Relaxed structures from a DFT study of MoI3 adsorbed on Si-terminated Mo3Si(110)

They can include metastable forms and reference structures, such as a clean host or a free molecule. Learned potentials proposed many of the starting structures, and made any amorphous part.

A slab (I3Mo49Si24), relaxed in rev-vdW-DF2 with the first 32 atoms held:
76
Lattice="11.9807 0 0 -3.9936 11.2955 0 0 0 22.5" pbc="T T F"
Si 5.99 0 6
Si 9.984 1.412 6
Si 1.997 2.824 6
Si 5.99 4.236 6
Si -1.997 5.648 6
Si 1.997 7.06 6
Si 5.99 8.472 6
Si -1.997 9.884 6
Mo 0.499 0.706 6.865
Mo 3.494 0.706 6.865
Mo -0.499 3.53 6.865
Mo 8.486 3.53 6.865
Mo 4.493 6.354 6.865
Mo 7.488 6.354 6.865
Mo 0.499 9.178 6.865
Mo 3.494 9.178 6.865
Mo 7.987 0.706 7.729
Mo 5.99 2.118 7.729
Mo 3.994 3.53 7.729
Mo 1.997 4.942 7.729
Mo 0 6.354 7.729
Mo -1.997 7.766 7.729
Mo 7.987 9.178 7.729
Mo 5.99 10.589 7.729
Mo 1.498 2.118 8.594
Mo 10.483 2.118 8.594
Mo 6.489 4.942 8.594
Mo 9.485 4.942 8.594
Mo 2.496 7.766 8.594
Mo 5.491 7.766 8.594
Mo -1.498 10.589 8.594
Mo 1.498 10.589 8.594
Si 3.986 1.411 9.441
Si 7.99 2.825 9.442
Si -0.007 4.222 9.443
Si 4.001 5.66 9.437
Si 7.98 7.047 9.432
Si 0.005 8.465 9.43
Si 3.983 9.879 9.436
Si 0.008 0.001 9.453
Mo 9.43 0.618 10.316
Mo 5.431 3.448 10.305
Mo 2.586 3.585 10.322
Mo 1.418 6.279 10.315
Mo -1.426 6.445 10.325
Mo -2.536 9.092 10.31
Mo 6.54 9.268 10.318
Mo 6.49 0.795 10.37
Mo 2.002 9.145 11.117
Mo 0.019 10.578 11.087
Mo 2.008 0.705 11.17
Mo -0.001 2.102 11.156
Mo 9.985 3.535 11.16
Mo 7.995 4.936 11.154
Mo 5.987 6.355 11.154
Mo 4.003 7.761 11.155
Mo 8.399 7.65 12.041
Mo 7.52 2.198 12.084
Mo 0.454 4.882 12.094
Mo 3.551 4.999 12.095
Mo 4.42 10.529 12.101
Mo -0.385 7.921 12.236
Mo 7.524 10.725 12.168
Mo 4.396 1.983 12.275
Si 9.905 1.365 12.692
Si 1.995 2.906 12.683
Si 5.952 4.179 12.676
Si -1.93 5.756 12.693
Si 1.982 6.986 12.682
Si 6.039 8.563 12.692
Si -2.157 9.755 12.671
Si 2.022 11.26 12.796
Mo -0.396 11.1 13.667
I -3.162 11.202 14.938
I 0.216 8.706 14.998
I 4.362 1.98 15.191

A slab (I3Mo49Si24), relaxed in rev-vdW-DF2 with the first 32 atoms held:
76
Lattice="11.9807 0 0 -3.9936 11.2955 0 0 0 22.5" pbc="T T F"
Si 5.99 0 6
Si 9.984 1.412 6
Si 1.997 2.824 6
Si 5.99 4.236 6
Si -1.997 5.648 6
Si 1.997 7.06 6
Si 5.99 8.472 6
Si -1.997 9.884 6
Mo 0.499 0.706 6.865
Mo 3.494 0.706 6.865
Mo -0.499 3.53 6.865
Mo 8.486 3.53 6.865
Mo 4.493 6.354 6.865
Mo 7.488 6.354 6.865
Mo 0.499 9.178 6.865
Mo 3.494 9.178 6.865
Mo 7.987 0.706 7.729
Mo 5.99 2.118 7.729
Mo 3.994 3.53 7.729
Mo 1.997 4.942 7.729
Mo 0 6.354 7.729
Mo -1.997 7.766 7.729
Mo 7.987 9.178 7.729
Mo 5.99 10.589 7.729
Mo 1.498 2.118 8.594
Mo 10.483 2.118 8.594
Mo 6.489 4.942 8.594
Mo 9.485 4.942 8.594
Mo 2.496 7.766 8.594
Mo 5.491 7.766 8.594
Mo -1.498 10.589 8.594
Mo 1.498 10.589 8.594
Si 0.008 0.014 9.443
Si 3.99 1.411 9.442
Si 7.994 2.824 9.441
Si 4.004 5.652 9.436
Si 7.983 7.066 9.43
Si 0.007 8.485 9.432
Si 3.987 9.872 9.437
Si -0.008 4.235 9.453
Mo 9.395 0.651 10.322
Mo 6.549 0.788 10.305
Mo 2.55 3.619 10.316
Mo 1.447 6.264 10.317
Mo -1.458 6.439 10.309
Mo -2.568 9.086 10.325
Mo 6.569 9.253 10.316
Mo 5.491 3.442 10.37
Mo 7.968 4.953 11.086
Mo 5.985 6.386 11.118
Mo 1.996 0.702 11.16
Mo 0.002 2.135 11.156
Mo 9.973 3.532 11.171
Mo 3.984 7.77 11.155
Mo 2.001 9.177 11.154
Mo -0.008 10.596 11.154
Mo -0.412 7.881 12.041
Mo 4.461 2.039 12.085
Mo 3.567 5.003 12.102
Mo 4.436 10.533 12.094
Mo 7.533 10.651 12.094
Mo 0.462 4.805 12.169
Mo 8.37 7.611 12.236
Mo 7.586 2.254 12.274
Si 6.029 0.057 12.676
Si 9.986 1.332 12.683
Si 2.075 2.872 12.692
Si -1.837 5.778 12.671
Si 1.947 6.968 12.692
Si 6.004 8.546 12.683
Si -2.064 9.777 12.693
Si 5.962 4.27 12.797
Mo 8.383 4.434 13.665
I -0.825 4.333 14.931
I 7.772 6.822 15.003
I 7.635 2.253 15.191

A slab (I3Mo49Si24), relaxed in rev-vdW-DF2 with the first 32 atoms held:
76
Lattice="11.9807 0 0 -3.9936 11.2955 0 0 0 22.5" pbc="T T F"
Si 5.99 0 6
Si 9.984 1.412 6
Si 1.997 2.824 6
Si 5.99 4.236 6
Si -1.997 5.648 6
Si 1.997 7.06 6
Si 5.99 8.472 6
Si -1.997 9.884 6
Mo 0.499 0.706 6.865
Mo 3.494 0.706 6.865
Mo -0.499 3.53 6.865
Mo 8.486 3.53 6.865
Mo 4.493 6.354 6.865
Mo 7.488 6.354 6.865
Mo 0.499 9.178 6.865
Mo 3.494 9.178 6.865
Mo 7.987 0.706 7.729
Mo 5.99 2.118 7.729
Mo 3.994 3.53 7.729
Mo 1.997 4.942 7.729
Mo 0 6.354 7.729
Mo -1.997 7.766 7.729
Mo 7.987 9.178 7.729
Mo 5.99 10.589 7.729
Mo 1.498 2.118 8.594
Mo 10.483 2.118 8.594
Mo 6.489 4.942 8.594
Mo 9.485 4.942 8.594
Mo 2.496 7.766 8.594
Mo 5.491 7.766 8.594
Mo -1.498 10.589 8.594
Mo 1.498 10.589 8.594
Si -0.002 0.007 9.441
Si 4.001 1.41 9.43
Si 7.998 2.835 9.443
Si 4.003 5.659 9.432
Si 7.988 7.056 9.442
Si 0.001 8.483 9.436
Si 3.985 9.873 9.437
Si 0.002 4.229 9.453
Mo 9.463 0.603 10.322
Mo 6.534 0.805 10.315
Mo 5.429 3.432 10.325
Mo 2.564 3.596 10.31
Mo 1.429 6.276 10.317
Mo -1.433 6.435 10.316
Mo 6.547 9.262 10.305
Mo -2.58 9.148 10.371
Mo 2.013 0.693 11.086
Mo 0.032 10.595 11.117
Mo 0.005 2.109 11.17
Mo 9.998 3.537 11.156
Mo 7.983 4.939 11.161
Mo 5.999 6.349 11.154
Mo 3.991 7.769 11.154
Mo 2.004 9.171 11.155
Mo 3.574 5.063 12.041
Mo 7.529 2.18 12.094
Mo 8.422 7.709 12.085
Mo -0.466 7.856 12.101
Mo 4.458 10.517 12.095
Mo 4.385 1.958 12.234
Mo 0.384 4.863 12.169
Mo 7.583 10.727 12.276
Si 6.054 0.037 12.682
Si 9.905 1.387 12.684
Si 2.066 3.017 12.672
Si 5.911 4.137 12.693
Si -1.978 5.738 12.692
Si 1.927 6.983 12.691
Si 6.031 8.527 12.675
Si -1.954 9.872 12.796
Mo 1.387 0.909 13.668
I 0.365 3.484 14.941
I 3.845 1.135 14.998
I 7.573 10.761 15.189

A slab (I3Mo49Si24), relaxed in rev-vdW-DF2 with the first 32 atoms held:
76
Lattice="11.9807 0 0 -3.9936 11.2955 0 0 0 22.5" pbc="T T F"
Si 5.99 0 6
Si 9.984 1.412 6
Si 1.997 2.824 6
Si 5.99 4.236 6
Si -1.997 5.648 6
Si 1.997 7.06 6
Si 5.99 8.472 6
Si -1.997 9.884 6
Mo 0.499 0.706 6.865
Mo 3.494 0.706 6.865
Mo -0.499 3.53 6.865
Mo 8.486 3.53 6.865
Mo 4.493 6.354 6.865
Mo 7.488 6.354 6.865
Mo 0.499 9.178 6.865
Mo 3.494 9.178 6.865
Mo 7.987 0.706 7.729
Mo 5.99 2.118 7.729
Mo 3.994 3.53 7.729
Mo 1.997 4.942 7.729
Mo 0 6.354 7.729
Mo -1.997 7.766 7.729
Mo 7.987 9.178 7.729
Mo 5.99 10.589 7.729
Mo 1.498 2.118 8.594
Mo 10.483 2.118 8.594
Mo 6.489 4.942 8.594
Mo 9.485 4.942 8.594
Mo 2.496 7.766 8.594
Mo 5.491 7.766 8.594
Mo -1.498 10.589 8.594
Mo 1.498 10.589 8.594
Si 0.007 0.007 9.435
Si 3.983 1.407 9.438
Si 7.986 2.844 9.439
Si -0.006 4.221 9.418
Si 7.978 7.037 9.444
Si -0.004 8.468 9.45
Si 3.987 9.873 9.435
Si 3.998 5.655 9.452
Mo 9.419 0.617 10.322
Mo 6.549 0.796 10.318
Mo 5.413 3.465 10.331
Mo 2.553 3.624 10.306
Mo 1.453 6.295 10.3
Mo -1.446 6.413 10.347
Mo -2.54 9.076 10.309
Mo 6.547 9.26 10.32
Mo -0.017 2.098 11.144
Mo 9.961 3.515 11.14
Mo 2.001 9.188 11.141
Mo 0.001 10.598 11.147
Mo 1.992 0.701 11.152
Mo 7.992 4.939 11.188
Mo 5.984 6.343 11.176
Mo 4.004 7.773 11.163
Mo 4.417 2.034 12.096
Mo 7.523 2.172 12.121
Mo 0.408 4.837 12.073
Mo 8.418 7.681 12.066
Mo 4.451 10.538 12.111
Mo 7.518 10.646 12.119
Mo 3.569 5.036 12.209
Mo -0.41 7.878 12.195
Si 6.024 0.058 12.689
Si 9.945 1.367 12.705
Si 2.022 2.862 12.663
Si 5.94 4.151 12.709
Si 1.982 7.025 12.675
Si 6.036 8.53 12.693
Si -2.073 9.825 12.671
Si -1.928 5.725 12.806
Mo 0.303 5.944 14.268
I -0.13 8.539 15.044
I 3.098 5.428 15.108
I -0.359 3.69 15.571
